Relaxed structures from a DFT study of CH3C(O)CHO adsorbed on Cu(111)

They can include metastable forms and reference structures, such as a clean host or a free molecule. Learned potentials proposed many of the starting structures, and made any amorphous part.

A slab (C3Cu64H4O2), relaxed in rev-vdW-DF2 with the first 32 atoms held:
73
Lattice="10.2041 0 0 -5.102 8.837 0 0 0 25" pbc="T T F"
Cu 1.276 0.736 6
Cu 3.826 0.736 6
Cu 6.378 0.736 6
Cu 8.929 0.736 6
Cu 0 2.946 6
Cu 2.551 2.946 6
Cu 5.102 2.946 6
Cu 7.653 2.946 6
Cu -1.276 5.155 6
Cu 1.275 5.155 6
Cu 3.826 5.155 6
Cu 6.378 5.155 6
Cu -2.551 7.364 6
Cu 0 7.364 6
Cu 2.551 7.364 6
Cu 5.102 7.364 6
Cu 0 0 8.083
Cu 2.551 0 8.083
Cu 5.102 0 8.083
Cu 7.653 0 8.083
Cu -1.276 2.209 8.083
Cu 1.275 2.209 8.083
Cu 3.826 2.209 8.083
Cu 6.378 2.209 8.083
Cu -2.551 4.418 8.083
Cu 0 4.418 8.083
Cu 2.551 4.418 8.083
Cu 5.102 4.418 8.083
Cu -3.827 6.628 8.083
Cu -1.276 6.628 8.083
Cu 1.276 6.628 8.083
Cu 3.826 6.628 8.083
Cu -0.024 1.495 10.142
Cu 2.529 1.486 10.138
Cu 5.073 1.5 10.145
Cu 1.254 3.704 10.134
Cu -0.028 5.906 10.13
Cu -3.848 8.115 10.136
Cu -1.295 8.113 10.132
Cu 1.25 8.112 10.126
Cu 3.798 8.121 10.133
Cu 7.624 1.517 10.168
Cu -1.318 3.696 10.165
Cu 3.816 3.701 10.169
Cu 6.34 3.692 10.217
Cu -2.6 5.894 10.172
Cu 2.549 5.898 10.165
Cu 5.083 5.898 10.17
Cu 3.77 0.718 12.196
Cu 6.343 0.712 12.161
Cu 1.242 0.763 12.206
Cu 8.905 0.759 12.194
Cu 2.484 2.948 12.181
Cu -0.006 2.972 12.192
Cu -1.274 5.206 12.19
Cu 1.242 5.182 12.198
Cu -2.571 7.409 12.19
Cu -0.027 7.381 12.198
Cu 2.513 7.404 12.196
Cu 5.071 7.452 12.167
Cu 4.997 2.839 12.256
Cu 7.677 2.978 12.282
Cu 3.759 5.22 12.258
Cu 6.39 5.242 12.274
O 5.105 4.871 13.791
O 7.306 3.12 14.219
C 4.973 3.614 14.265
C 6.104 2.794 14.562
H 4.022 3.379 14.761
H 6.475 0.72 15.008
C 5.915 1.573 15.421
H 4.857 1.298 15.529
H 6.333 1.786 16.419

A slab (C3Cu64H4O2), relaxed in rev-vdW-DF2 with the first 32 atoms held:
73
Lattice="10.2041 0 0 -5.102 8.837 0 0 0 25" pbc="T T F"
Cu 1.276 0.736 6
Cu 3.826 0.736 6
Cu 6.378 0.736 6
Cu 8.929 0.736 6
Cu 0 2.946 6
Cu 2.551 2.946 6
Cu 5.102 2.946 6
Cu 7.653 2.946 6
Cu -1.276 5.155 6
Cu 1.275 5.155 6
Cu 3.826 5.155 6
Cu 6.378 5.155 6
Cu -2.551 7.364 6
Cu 0 7.364 6
Cu 2.551 7.364 6
Cu 5.102 7.364 6
Cu 0 0 8.083
Cu 2.551 0 8.083
Cu 5.102 0 8.083
Cu 7.653 0 8.083
Cu -1.276 2.209 8.083
Cu 1.275 2.209 8.083
Cu 3.826 2.209 8.083
Cu 6.378 2.209 8.083
Cu -2.551 4.418 8.083
Cu 0 4.418 8.083
Cu 2.551 4.418 8.083
Cu 5.102 4.418 8.083
Cu -3.827 6.628 8.083
Cu -1.276 6.628 8.083
Cu 1.276 6.628 8.083
Cu 3.826 6.628 8.083
Cu 5.08 1.493 10.134
Cu -1.302 3.69 10.138
Cu 1.253 3.692 10.144
Cu 3.805 3.689 10.134
Cu -0.023 5.908 10.144
Cu 2.53 5.903 10.138
Cu 1.248 8.124 10.132
Cu 3.805 8.123 10.144
Cu -0.025 1.467 10.17
Cu 2.514 1.482 10.166
Cu 7.638 1.484 10.166
Cu 6.349 3.722 10.178
Cu -2.584 5.905 10.172
Cu 5.084 5.904 10.161
Cu -3.842 8.11 10.159
Cu -1.314 8.109 10.164
Cu 5.013 7.322 12.141
Cu 1.307 0.793 12.241
Cu 3.831 0.772 12.202
Cu 6.337 0.759 12.21
Cu -0.02 2.974 12.189
Cu 2.531 2.97 12.206
Cu 5.071 2.961 12.211
Cu 7.624 2.97 12.208
Cu -1.256 5.14 12.178
Cu 3.771 5.141 12.188
Cu 1.254 5.164 12.211
Cu -2.496 7.399 12.235
Cu -0.001 7.383 12.197
Cu 2.486 7.365 12.172
Cu 8.838 0.783 12.263
Cu 6.329 5.139 12.317
O -4.992 8.667 13.632
O -3.294 6.485 13.834
C -4.616 8.195 14.844
C -3.792 7.103 14.91
H -3.493 6.699 15.884
C -0.039 0.097 16.026
H 9.062 0.105 16.017
H 0.293 1.149 16
H -4.796 8.479 16.964

A slab (C3Cu64H4O2), relaxed in rev-vdW-DF2 with the first 32 atoms held:
73
Lattice="10.2041 0 0 -5.102 8.837 0 0 0 25" pbc="T T F"
Cu 1.276 0.736 6
Cu 3.826 0.736 6
Cu 6.378 0.736 6
Cu 8.929 0.736 6
Cu 0 2.946 6
Cu 2.551 2.946 6
Cu 5.102 2.946 6
Cu 7.653 2.946 6
Cu -1.276 5.155 6
Cu 1.275 5.155 6
Cu 3.826 5.155 6
Cu 6.378 5.155 6
Cu -2.551 7.364 6
Cu 0 7.364 6
Cu 2.551 7.364 6
Cu 5.102 7.364 6
Cu 0 0 8.083
Cu 2.551 0 8.083
Cu 5.102 0 8.083
Cu 7.653 0 8.083
Cu -1.276 2.209 8.083
Cu 1.275 2.209 8.083
Cu 3.826 2.209 8.083
Cu 6.378 2.209 8.083
Cu -2.551 4.418 8.083
Cu 0 4.418 8.083
Cu 2.551 4.418 8.083
Cu 5.102 4.418 8.083
Cu -3.827 6.628 8.083
Cu -1.276 6.628 8.083
Cu 1.276 6.628 8.083
Cu 3.826 6.628 8.083
Cu 2.524 1.496 10.128
Cu -1.302 3.691 10.144
Cu 6.354 3.689 10.142
Cu -2.576 5.906 10.143
Cu -3.846 8.122 10.126
Cu -1.304 8.12 10.127
Cu -0.043 1.48 10.169
Cu 5.091 1.477 10.166
Cu 7.629 1.472 10.185
Cu 1.252 3.709 10.165
Cu 3.798 3.708 10.163
Cu -0.011 5.892 10.159
Cu 2.524 5.899 10.168
Cu 5.066 5.894 10.153
Cu 1.259 8.115 10.153
Cu 3.796 8.118 10.151
Cu 2.528 7.347 12.147
Cu -0.097 7.377 12.148
Cu 5.14 7.378 12.144
Cu 1.267 0.754 12.205
Cu 3.771 0.757 12.207
Cu 2.52 2.942 12.191
Cu -0.032 2.964 12.204
Cu 5.072 2.963 12.21
Cu 7.624 2.981 12.192
Cu -1.324 5.166 12.211
Cu 6.365 5.162 12.211
Cu -2.581 7.38 12.21
Cu 6.272 0.772 12.276
Cu 8.969 0.774 12.276
Cu 1.192 5.144 12.283
Cu 3.853 5.147 12.276
O 2.511 6.011 13.749
O 2.52 8.751 13.662
C 2.501 6.744 14.881
C 2.509 8.11 14.86
H 2.487 6.188 15.823
C 7.603 0.145 16.068
H 6.719 0.803 16.062
H 8.493 0.795 16.08
H 2.489 8.384 16.989

A slab (C3Cu64H4O2), relaxed in rev-vdW-DF2 with the first 32 atoms held:
73
Lattice="10.2041 0 0 -5.102 8.837 0 0 0 25" pbc="T T F"
Cu 1.276 0.736 6
Cu 3.826 0.736 6
Cu 6.378 0.736 6
Cu 8.929 0.736 6
Cu 0 2.946 6
Cu 2.551 2.946 6
Cu 5.102 2.946 6
Cu 7.653 2.946 6
Cu -1.276 5.155 6
Cu 1.275 5.155 6
Cu 3.826 5.155 6
Cu 6.378 5.155 6
Cu -2.551 7.364 6
Cu 0 7.364 6
Cu 2.551 7.364 6
Cu 5.102 7.364 6
Cu 0 0 8.083
Cu 2.551 0 8.083
Cu 5.102 0 8.083
Cu 7.653 0 8.083
Cu -1.276 2.209 8.083
Cu 1.275 2.209 8.083
Cu 3.826 2.209 8.083
Cu 6.378 2.209 8.083
Cu -2.551 4.418 8.083
Cu 0 4.418 8.083
Cu 2.551 4.418 8.083
Cu 5.102 4.418 8.083
Cu -3.827 6.628 8.083
Cu -1.276 6.628 8.083
Cu 1.276 6.628 8.083
Cu 3.826 6.628 8.083
Cu -0.022 1.486 10.139
Cu 2.523 1.5 10.145
Cu 7.629 1.495 10.142
Cu -1.297 3.704 10.134
Cu -2.578 5.906 10.13
Cu -3.846 8.114 10.132
Cu -1.301 8.113 10.126
Cu 1.247 8.121 10.133
Cu 3.806 8.115 10.136
Cu 5.073 1.517 10.168
Cu 1.266 3.701 10.169
Cu 3.79 3.692 10.217
Cu 6.335 3.696 10.165
Cu -0.002 5.898 10.166
Cu 2.532 5.899 10.17
Cu 5.054 5.894 10.172
Cu 1.22 0.719 12.197
Cu 3.792 0.713 12.162
Cu 6.355 0.759 12.194
Cu 8.896 0.763 12.206
Cu -0.066 2.948 12.181
Cu 7.648 2.972 12.192
Cu -1.308 5.182 12.198
Cu 6.38 5.206 12.19
Cu -2.578 7.381 12.198
Cu -0.038 7.405 12.196
Cu 5.083 7.41 12.19
Cu 2.52 7.453 12.167
Cu 2.448 2.839 12.258
Cu 5.127 2.979 12.282
Cu 1.209 5.22 12.259
Cu 3.84 5.242 12.273
O 2.556 4.87 13.79
O 4.762 3.127 14.22
C 2.427 3.614 14.266
C 3.562 2.799 14.565
H 1.478 3.377 14.764
H 3.939 0.728 15.019
C 3.379 1.581 15.43
H 2.322 1.304 15.543
H 3.8 1.799 16.425

A slab (C3Cu64H4O2), relaxed in rev-vdW-DF2 with the first 32 atoms held:
73
Lattice="10.2041 0 0 -5.102 8.837 0 0 0 25" pbc="T T F"
Cu 1.276 0.736 6
Cu 3.826 0.736 6
Cu 6.378 0.736 6
Cu 8.929 0.736 6
Cu 0 2.946 6
Cu 2.551 2.946 6
Cu 5.102 2.946 6
Cu 7.653 2.946 6
Cu -1.276 5.155 6
Cu 1.275 5.155 6
Cu 3.826 5.155 6
Cu 6.378 5.155 6
Cu -2.551 7.364 6
Cu 0 7.364 6
Cu 2.551 7.364 6
Cu 5.102 7.364 6
Cu 0 0 8.083
Cu 2.551 0 8.083
Cu 5.102 0 8.083
Cu 7.653 0 8.083
Cu -1.276 2.209 8.083
Cu 1.275 2.209 8.083
Cu 3.826 2.209 8.083
Cu 6.378 2.209 8.083
Cu -2.551 4.418 8.083
Cu 0 4.418 8.083
Cu 2.551 4.418 8.083
Cu 5.102 4.418 8.083
Cu -3.827 6.628 8.083
Cu -1.276 6.628 8.083
Cu 1.276 6.628 8.083
Cu 3.826 6.628 8.083
Cu -0.026 1.483 10.139
Cu 5.076 1.481 10.142
Cu 7.63 1.482 10.146
Cu -1.297 3.693 10.14
Cu 6.353 3.698 10.145
Cu -2.575 5.915 10.13
Cu -0.016 5.905 10.147
Cu -3.854 8.122 10.134
Cu -1.304 8.118 10.14
Cu 2.518 1.514 10.174
Cu 1.259 3.706 10.177
Cu 3.798 3.69 10.161
Cu 2.533 5.899 10.171
Cu 5.069 5.904 10.153
Cu 1.26 8.093 10.169
Cu 3.784 8.105 10.177
Cu 6.36 0.748 12.199
Cu 1.24 0.751 12.208
Cu 3.796 0.752 12.198
Cu 8.904 0.753 12.212
Cu -0.052 2.94 12.196
Cu 5.133 2.922 12.184
Cu 7.637 2.952 12.211
Cu 1.18 5.149 12.199
Cu -1.331 5.162 12.181
Cu 3.896 5.186 12.195
Cu 6.388 5.175 12.188
Cu -2.59 7.388 12.204
Cu -0.089 7.414 12.194
Cu 5.104 7.398 12.2
Cu 2.499 2.923 12.296
Cu 2.563 7.395 12.29
O 3.325 4.105 13.781
O 1.61 6.298 13.789
C 2.914 4.663 14.928
C 2.09 5.762 14.916
H 1.787 6.244 15.852
H 3.101 2.973 16.227
C 3.417 4.029 16.181
H 4.52 4.037 16.199
H 3.043 4.548 17.073
